Relaxed structures from a DFT study of the reaction N-H* + AlCl3 → N-AlCl2* + HCl (first ligand exchange) on β-Si3N4(0001) with 6.0 NH2 and 6.0 NH per nm²

They can include metastable forms and reference structures, such as a clean host or a free molecule. Learned potentials proposed many of the starting structures, and made any amorphous part.

A slab (AlCl2H44N69Si45), relaxed in r2SCAN+rVV10 with the first 60 atoms held:
161
Lattice="13.1581 0 0 -6.5791 11.3953 0 0 0 25" pbc="T T F"
H 10.907 0.976 6
H 6.859 1.361 6
H 1.971 1.461 6
H 4.328 4.775 6
H 0.28 5.159 6
H 8.55 5.26 6
H -2.251 8.573 6
H 6.859 8.958 6
H 1.971 9.058 6
H 4.546 1.866 6.36
H -0.657 2.727 6.36
H 9.269 3.005 6.359
H -2.033 5.664 6.36
H 5.922 6.525 6.36
H 2.689 6.803 6.359
H 4.546 9.463 6.36
H -0.657 10.323 6.36
H -3.89 10.602 6.359
N 8.772 0 7.197
Si 10.487 0.212 7.197
Si 7.731 1.379 7.197
Si 1.52 2.207 7.197
N -0.203 2.392 7.197
N 4.609 2.426 7.197
N 8.752 2.779 7.197
N 2.193 3.798 7.197
Si 3.908 4.011 7.197
Si 1.152 5.177 7.197
Si 8.099 6.006 7.197
N -1.97 6.225 7.197
N 6.376 6.191 7.197
N 2.173 6.577 7.197
N -4.386 7.597 7.197
Si -2.672 7.809 7.197
Si 7.731 8.975 7.197
Si 1.52 9.804 7.197
N -0.203 9.989 7.197
N 4.609 10.023 7.197
N -4.406 10.375 7.197
N 4.386 0 8.649
N 10.985 1.02 8.649
N 1.97 1.372 8.649
N 6.783 1.406 8.649
Si 5.059 1.591 8.649
Si -1.152 2.42 8.649
Si 9.251 3.586 8.649
N -2.193 3.799 8.649
N 4.406 4.818 8.649
N 0.203 5.205 8.649
N 8.549 5.171 8.649
Si -1.52 5.389 8.649
Si 5.427 6.218 8.649
Si 2.672 7.384 8.649
N 4.386 7.597 8.649
N -2.173 8.617 8.649
N 1.97 8.969 8.649
N 6.782 9.003 8.649
Si 5.059 9.188 8.649
Si -1.152 10.017 8.649
Si -3.908 11.183 8.649
Si 10.492 0.202 10.094
Si 7.735 1.385 10.101
Si 1.505 2.209 10.097
N -0.221 2.387 10.098
N 4.622 2.419 10.099
N 8.76 2.787 10.094
N 2.194 3.794 10.111
Si 3.911 4.005 10.101
Si 1.159 5.183 10.095
Si 8.095 6.003 10.096
N -1.959 6.212 10.094
N 6.371 6.192 10.093
N 2.182 6.586 10.097
N -4.38 7.594 10.118
Si -2.662 7.796 10.098
Si 7.74 8.976 10.089
Si 1.509 9.802 10.109
N -0.22 9.992 10.097
N 4.626 10.016 10.113
N -4.405 10.386 10.1
N 2.192 11.394 10.123
N 10.957 1.03 11.547
N 1.939 1.373 11.548
Si 9.26 3.595 11.547
N 4.388 4.831 11.55
N 0.21 5.181 11.538
N 8.581 5.178 11.538
Si 5.419 6.223 11.549
N 6.797 8.958 11.54
Si -1.181 10.02 11.548
N 6.794 1.412 11.558
Si 5.071 1.603 11.571
Si -1.158 2.406 11.564
Si -1.496 5.382 11.55
Si 2.68 7.394 11.559
N 4.391 7.608 11.611
N -2.174 8.606 11.55
N 1.968 8.981 11.57
Si 5.075 9.194 11.601
Si -3.934 11.198 11.567
N 4.365 0.014 11.663
N -2.184 3.796 11.663
N 8.746 2.716 12.927
N 6.427 6.18 12.934
N -1.979 6.257 12.94
N 2.182 6.525 12.94
N -0.191 10.03 12.933
Si 10.466 0.154 12.953
Si 7.73 1.342 13.015
Si 1.546 2.214 13.009
N -0.172 2.385 12.978
N 4.586 2.487 12.959
Si 3.876 4.047 13.006
Si 1.148 5.179 13
Si 8.117 5.978 13.002
Si -2.663 7.82 13.013
Si 7.752 8.908 12.958
Si 1.494 9.789 13.033
N 4.689 10.065 13.014
N -4.464 10.323 12.957
N 2.175 3.81 13.097
N -4.365 7.562 13.143
N 2.198 11.368 13.146
H 4.103 1.855 13.606
H -0.455 3.139 13.608
H -2.364 5.625 13.638
H -0.513 10.732 13.598
H 9.375 2.871 13.706
H 5.895 5.744 13.703
H 2.094 7.193 13.72
H -3.738 10.325 13.672
H 6.169 7.922 14.242
N 6.761 1.256 14.431
N 2.239 1.454 14.388
N 4.449 4.862 14.436
N 0.171 5.098 14.422
N 8.631 5.155 14.436
N -2.285 8.732 14.423
N 6.677 8.802 14.39
N 11.109 0.709 14.52
H 11.883 1.369 14.451
N 1.747 8.863 14.452
H 6.043 1.943 14.597
H 8.175 4.278 14.646
H -0.477 5.853 14.595
H -1.34 9.048 14.57
H 1.835 0.579 14.697
H 3.858 5.609 14.779
Al 5.394 10.233 14.776
H 0.92 8.639 14.985
H 2.538 9.024 15.068
H 10.465 1.002 15.244
H 2.239 2.076 15.188
H 4.707 4.254 15.2
H 7.248 8.67 15.222
H 7.183 0.901 15.275
H 0.679 4.852 15.261
H 8.637 5.746 15.257
H -2.742 8.468 15.283
Cl -6.251 11.14 16.181
Cl 4.218 9.239 16.341

A slab (AlCl2H44N69Si45), relaxed in r2SCAN+rVV10 with the first 60 atoms held:
161
Lattice="13.1581 0 0 -6.5791 11.3953 0 0 0 25" pbc="T T F"
H 10.907 0.976 6
H 6.859 1.361 6
H 1.971 1.461 6
H 4.328 4.775 6
H 0.28 5.159 6
H 8.55 5.26 6
H -2.251 8.573 6
H 6.859 8.958 6
H 1.971 9.058 6
H 4.546 1.866 6.36
H -0.657 2.727 6.36
H 9.269 3.005 6.359
H -2.033 5.664 6.36
H 5.922 6.525 6.36
H 2.689 6.803 6.359
H 4.546 9.463 6.36
H -0.657 10.323 6.36
H -3.89 10.602 6.359
N 8.772 0 7.197
Si 10.487 0.212 7.197
Si 7.731 1.379 7.197
Si 1.52 2.207 7.197
N -0.203 2.392 7.197
N 4.609 2.426 7.197
N 8.752 2.779 7.197
N 2.193 3.798 7.197
Si 3.908 4.011 7.197
Si 1.152 5.177 7.197
Si 8.099 6.006 7.197
N -1.97 6.225 7.197
N 6.376 6.191 7.197
N 2.173 6.577 7.197
N -4.386 7.597 7.197
Si -2.672 7.809 7.197
Si 7.731 8.975 7.197
Si 1.52 9.804 7.197
N -0.203 9.989 7.197
N 4.609 10.023 7.197
N -4.406 10.375 7.197
N 4.386 0 8.649
N 10.985 1.02 8.649
N 1.97 1.372 8.649
N 6.783 1.406 8.649
Si 5.059 1.591 8.649
Si -1.152 2.42 8.649
Si 9.251 3.586 8.649
N -2.193 3.799 8.649
N 4.406 4.818 8.649
N 0.203 5.205 8.649
N 8.549 5.171 8.649
Si -1.52 5.389 8.649
Si 5.427 6.218 8.649
Si 2.672 7.384 8.649
N 4.386 7.597 8.649
N -2.173 8.617 8.649
N 1.97 8.969 8.649
N 6.782 9.003 8.649
Si 5.059 9.188 8.649
Si -1.152 10.017 8.649
Si -3.908 11.183 8.649
Si 10.492 0.202 10.094
Si 7.735 1.385 10.1
Si 1.505 2.209 10.097
N -0.221 2.387 10.098
N 4.622 2.419 10.099
N 8.76 2.787 10.094
N 2.194 3.794 10.111
Si 3.911 4.005 10.101
Si 1.16 5.183 10.095
Si 8.095 6.004 10.096
N -1.959 6.212 10.094
N 6.371 6.193 10.094
N 2.182 6.586 10.097
N -4.38 7.594 10.117
Si -2.662 7.796 10.098
Si 7.739 8.976 10.09
Si 1.509 9.801 10.109
N -0.22 9.992 10.097
N 4.626 10.016 10.114
N -4.404 10.385 10.1
N 2.192 11.393 10.123
N 10.958 1.031 11.546
N 1.939 1.373 11.547
Si 9.26 3.595 11.546
N 4.388 4.831 11.55
N 0.21 5.18 11.537
N 8.58 5.179 11.538
Si 5.419 6.224 11.55
N 6.797 8.959 11.541
Si -1.18 10.019 11.549
N 6.794 1.412 11.557
Si 5.072 1.602 11.57
Si -1.157 2.406 11.564
Si -1.497 5.382 11.55
Si 2.679 7.393 11.561
N 4.391 7.609 11.613
N -2.173 8.605 11.551
N 1.968 8.98 11.57
Si 5.074 9.195 11.602
Si -3.933 11.198 11.567
N 4.366 0.013 11.663
N -2.185 3.796 11.662
N 8.745 2.717 12.928
N 6.426 6.181 12.935
N -1.981 6.256 12.939
N 2.18 6.525 12.943
N -0.189 10.028 12.934
Si 10.466 0.156 12.953
Si 7.729 1.344 13.016
Si 1.547 2.214 13.009
N -0.171 2.385 12.977
N 4.587 2.485 12.958
Si 3.877 4.045 13.005
Si 1.148 5.178 13
Si 8.117 5.979 13.003
Si -2.663 7.819 13.013
Si 7.752 8.909 12.959
Si 1.497 9.79 13.033
N 4.689 10.067 13.016
N -4.463 10.323 12.957
N 2.176 3.809 13.096
N -4.366 7.563 13.144
N 2.197 11.371 13.145
H 4.103 1.853 13.604
H -0.454 3.14 13.607
H -2.367 5.623 13.636
H -0.512 10.731 13.599
H 9.375 2.872 13.705
H 5.897 5.742 13.704
H 2.079 7.198 13.717
H -3.735 10.323 13.671
H 6.168 7.927 14.245
N 6.762 1.258 14.434
H 11.882 1.378 14.446
N 2.242 1.454 14.386
N 4.45 4.856 14.436
N 0.169 5.094 14.421
N 8.63 5.155 14.436
N -2.282 8.731 14.423
N 6.676 8.806 14.392
N 11.11 0.716 14.517
N 1.758 8.864 14.451
H 6.042 1.942 14.601
H 8.173 4.278 14.644
H -0.484 5.844 14.595
H -1.335 9.042 14.568
H 1.842 0.576 14.693
H 3.86 5.604 14.779
Al 5.397 10.241 14.776
H 0.939 8.675 15.009
H 2.56 9.028 15.052
H 10.467 1.006 15.244
H 2.242 2.074 15.188
H 4.698 4.244 15.201
H 7.248 8.673 15.223
H 7.188 0.907 15.278
H 0.674 4.845 15.261
H 8.634 5.745 15.258
H -2.735 8.461 15.284
Cl -6.247 11.149 16.178
Cl 4.214 9.27 16.35

A slab (AlCl2H44N69Si45), relaxed in r2SCAN+rVV10 with the first 60 atoms held:
161
Lattice="13.1581 0 0 -6.5791 11.3953 0 0 0 25" pbc="T T F"
H 10.907 0.976 6
H 6.859 1.361 6
H 1.971 1.461 6
H 4.328 4.775 6
H 0.28 5.159 6
H 8.55 5.26 6
H -2.251 8.573 6
H 6.859 8.958 6
H 1.971 9.058 6
H 4.546 1.866 6.36
H -0.657 2.727 6.36
H 9.268 3.005 6.359
H -2.033 5.664 6.36
H 5.922 6.525 6.36
H 2.69 6.803 6.359
H 4.546 9.463 6.36
H -0.657 10.323 6.36
H -3.89 10.602 6.359
N 8.772 0 7.197
Si 10.487 0.212 7.197
Si 7.731 1.378 7.197
Si 1.52 2.207 7.197
N -0.203 2.392 7.197
N 4.609 2.426 7.197
N 8.752 2.779 7.197
N 2.193 3.798 7.197
Si 3.908 4.011 7.197
Si 1.152 5.177 7.197
Si 8.099 6.006 7.197
N -1.97 6.225 7.197
N 6.376 6.19 7.197
N 2.173 6.577 7.197
N -4.386 7.597 7.197
Si -2.672 7.809 7.197
Si 7.731 8.975 7.197
Si 1.52 9.804 7.197
N -0.203 9.989 7.197
N 4.609 10.023 7.197
N -4.406 10.375 7.197
N 4.386 0 8.649
N 10.985 1.02 8.649
N 1.97 1.372 8.649
N 6.782 1.406 8.649
Si 5.059 1.591 8.649
Si -1.152 2.42 8.649
Si 9.251 3.586 8.649
N -2.193 3.798 8.649
N 4.406 4.818 8.649
N 0.203 5.205 8.649
N 8.549 5.171 8.649
Si -1.52 5.39 8.649
Si 5.427 6.218 8.649
Si 2.672 7.384 8.649
N 4.386 7.597 8.649
N -2.173 8.617 8.649
N 1.97 8.969 8.649
N 6.782 9.003 8.649
Si 5.059 9.188 8.649
Si -1.152 10.017 8.649
Si -3.908 11.183 8.649
N 8.772 0.001 10.117
Si 10.492 0.205 10.091
Si 7.742 1.393 10.096
Si 1.51 2.206 10.102
N -0.212 2.404 10.085
N 4.61 2.405 10.088
N 8.753 2.802 10.095
N 2.193 3.798 10.128
Si 3.914 3.997 10.11
Si 1.157 5.186 10.104
Si 8.084 6.01 10.104
N -1.961 6.216 10.095
N 6.356 6.194 10.105
N 2.186 6.589 10.098
N -4.389 7.602 10.135
Si -2.666 7.798 10.105
Si 7.731 8.987 10.101
Si 1.511 9.808 10.092
N -0.216 9.969 10.103
N 4.61 10.011 10.099
N -4.402 10.386 10.098
N 10.979 1.038 11.514
N 6.792 1.397 11.539
Si 5.075 1.544 11.525
Si -1.16 2.427 11.541
N 1.986 8.981 11.542
N 1.96 1.368 11.551
Si 9.243 3.616 11.556
N -2.194 3.813 11.646
N 4.404 4.791 11.576
N 0.218 5.24 11.561
N 8.537 5.195 11.561
Si -1.505 5.398 11.563
Si 5.408 6.199 11.568
Si 2.677 7.396 11.554
N -2.172 8.585 11.573
N 6.775 9.01 11.553
Si 5.05 9.223 11.588
Si -1.142 9.972 11.578
Si -3.914 11.188 11.564
N 4.388 7.606 11.681
N -2.186 11.351 11.654
N -0.14 2.434 12.908
N 4.563 2.389 12.887
N 8.721 2.764 12.938
N 6.413 6.196 12.948
Si 10.497 0.275 12.986
Si 7.71 1.392 13.007
Si 1.55 2.213 13.015
Si 3.918 3.947 13.035
Si 1.153 5.159 13.022
Si 8.103 5.996 13.039
N -2.032 6.254 12.95
N 2.178 6.539 12.955
Si -2.703 7.821 13.036
Si 7.698 8.954 12.996
Si 1.606 9.852 12.977
N -0.106 9.969 12.969
N 4.569 10.09 12.975
N -4.44 10.323 12.957
N 8.785 0.046 13.142
N 2.202 3.805 13.152
N 8.739 7.601 13.207
H 4.217 1.774 13.618
H 9.499 2.668 13.597
H -0.483 3.099 13.6
H -2.426 5.61 13.636
H 2.929 6.518 13.642
H -3.675 10.259 13.63
H -0.438 10.675 13.631
H 5.923 6.482 13.79
N 10.875 1.303 14.319
N 6.723 1.275 14.421
N 2.115 1.414 14.428
N 0.16 5.082 14.428
N -2.276 8.742 14.432
N 2.322 9.058 14.418
H 11.858 1.484 14.467
N 8.657 5.187 14.452
H 2.016 8.093 14.52
N 6.631 9.078 14.458
H 1.833 0.473 14.644
H 6.048 2.008 14.597
H 8.399 4.222 14.594
N 4.447 4.427 14.581
H -0.502 5.827 14.591
H -1.299 8.951 14.575
Al 4.488 9.195 14.587
H 5.424 4.643 14.718
H 6.792 10.008 14.847
H 3.891 5.049 15.143
H 10.479 0.965 15.187
H 6.951 8.429 15.174
H 7.243 1.062 15.262
H 2.24 1.984 15.25
H 0.633 4.81 15.277
H 8.636 5.718 15.31
H -2.721 8.451 15.291
H 2.032 9.558 15.256
Cl 4.488 7.239 15.584
Cl 4.48 10.401 16.424

A slab (AlCl2H44N69Si45), relaxed in r2SCAN+rVV10 with the first 60 atoms held:
161
Lattice="13.1581 0 0 -6.5791 11.3953 0 0 0 25" pbc="T T F"
H 10.907 0.976 6
H 6.859 1.361 6
H 1.971 1.461 6
H 4.328 4.775 6
H 0.28 5.159 6
H 8.55 5.26 6
H -2.251 8.573 6
H 6.859 8.958 6
H 1.971 9.058 6
H 4.546 1.866 6.36
H -0.657 2.727 6.36
H 9.269 3.005 6.359
H -2.033 5.664 6.36
H 5.922 6.525 6.36
H 2.689 6.803 6.359
H 4.546 9.463 6.36
H -0.657 10.323 6.36
H -3.89 10.602 6.359
N 8.772 0 7.197
Si 10.487 0.212 7.197
Si 7.731 1.379 7.197
Si 1.52 2.207 7.197
N -0.203 2.392 7.197
N 4.609 2.426 7.197
N 8.752 2.779 7.197
N 2.193 3.798 7.197
Si 3.908 4.011 7.197
Si 1.152 5.177 7.197
Si 8.099 6.006 7.197
N -1.97 6.225 7.197
N 6.376 6.191 7.197
N 2.173 6.577 7.197
N -4.386 7.597 7.197
Si -2.672 7.809 7.197
Si 7.731 8.975 7.197
Si 1.52 9.804 7.197
N -0.203 9.989 7.197
N 4.609 10.023 7.197
N -4.406 10.375 7.197
N 4.386 0 8.649
N 10.985 1.02 8.649
N 1.97 1.372 8.649
N 6.783 1.406 8.649
Si 5.059 1.591 8.649
Si -1.152 2.42 8.649
Si 9.251 3.586 8.649
N -2.193 3.799 8.649
N 4.406 4.818 8.649
N 0.203 5.205 8.649
N 8.549 5.171 8.649
Si -1.52 5.389 8.649
Si 5.427 6.218 8.649
Si 2.672 7.384 8.649
N 4.386 7.597 8.649
N -2.173 8.617 8.649
N 1.97 8.969 8.649
N 6.782 9.003 8.649
Si 5.059 9.188 8.649
Si -1.152 10.017 8.649
Si -3.908 11.183 8.649
N 8.779 0.001 10.14
Si 10.498 0.195 10.102
Si 7.74 1.39 10.107
Si 1.506 2.21 10.098
N -0.224 2.39 10.101
N 4.629 2.416 10.096
N 8.767 2.792 10.103
N 2.192 3.799 10.124
Si 3.915 3.995 10.101
Si 1.157 5.188 10.099
Si 8.085 6.008 10.104
N -1.967 6.212 10.093
N 6.361 6.186 10.094
N 2.17 6.592 10.09
N 8.768 7.598 10.131
Si -2.669 7.8 10.102
Si 7.738 8.991 10.11
Si 1.503 9.804 10.104
N -0.219 9.994 10.089
N 4.615 10.005 10.093
N -4.4 10.391 10.091
N 1.945 1.38 11.547
Si 5.411 6.193 11.55
Si 2.653 7.401 11.549
Si 5.079 9.141 11.531
Si -1.174 10.015 11.544
Si -3.906 11.207 11.546
N 4.388 0.015 11.631
N 11.02 0.971 11.585
N 6.814 1.418 11.57
Si 5.09 1.595 11.563
Si -1.158 2.411 11.566
Si 9.246 3.612 11.561
N 4.413 4.791 11.554
N 0.21 5.213 11.552
N 8.527 5.184 11.568
Si -1.509 5.395 11.556
N 4.376 7.573 11.616
N -2.177 8.607 11.551
N 1.939 8.976 11.558
N 6.793 9.033 11.565
N -2.191 3.799 11.657
N 4.579 2.459 12.943
N 8.771 2.711 12.936
N 6.408 6.234 12.938
N -2.04 6.268 12.927
N 2.175 6.516 12.925
N 4.509 9.943 12.924
N -0.168 10.046 12.911
N -4.393 10.337 12.919
Si 10.474 0.13 12.992
Si 7.733 1.355 13.046
Si 1.56 2.207 13.017
N -0.161 2.421 12.972
Si 3.9 4.025 13.023
Si 1.146 5.162 13.01
Si 8.104 6.038 13.025
Si -2.702 7.848 13.025
Si 1.506 9.789 13.04
Si 7.693 9.012 13.066
N 2.191 3.802 13.161
N 8.748 7.627 13.197
N 2.211 11.383 13.227
H 4.021 9.283 13.532
H 4.151 1.828 13.623
H -0.43 3.196 13.588
H -2.41 5.635 13.633
H 2.927 6.477 13.613
H 6.041 6.888 13.627
H -3.661 10.327 13.627
H -0.542 10.653 13.636
H 9.323 2.955 13.749
H 12.123 1.299 14.145
N 2.181 1.4 14.398
N 4.316 4.936 14.426
N 0.132 5.077 14.407
N 8.627 5.184 14.444
N -2.237 8.733 14.426
N 1.939 8.934 14.431
N 11.386 0.637 14.467
N 6.763 1.312 14.456
H 1.739 7.956 14.541
N 6.728 9.119 14.478
H 1.881 0.455 14.587
H 6.056 2.008 14.623
H 5.287 5.146 14.596
H -0.513 5.839 14.563
H -1.257 8.891 14.61
H 8.124 4.337 14.671
H 10.866 1.104 15.206
H 7.243 8.654 15.225
H 2.385 9.354 15.232
H 7.162 0.932 15.301
H 2.086 1.932 15.253
H 3.845 4.66 15.276
H 0.609 4.826 15.263
H 8.677 5.776 15.264
H -2.746 8.526 15.273
Al 5.723 10.434 15.271
Cl 4.189 9.61 16.553
Cl 0.391 0.084 16.719
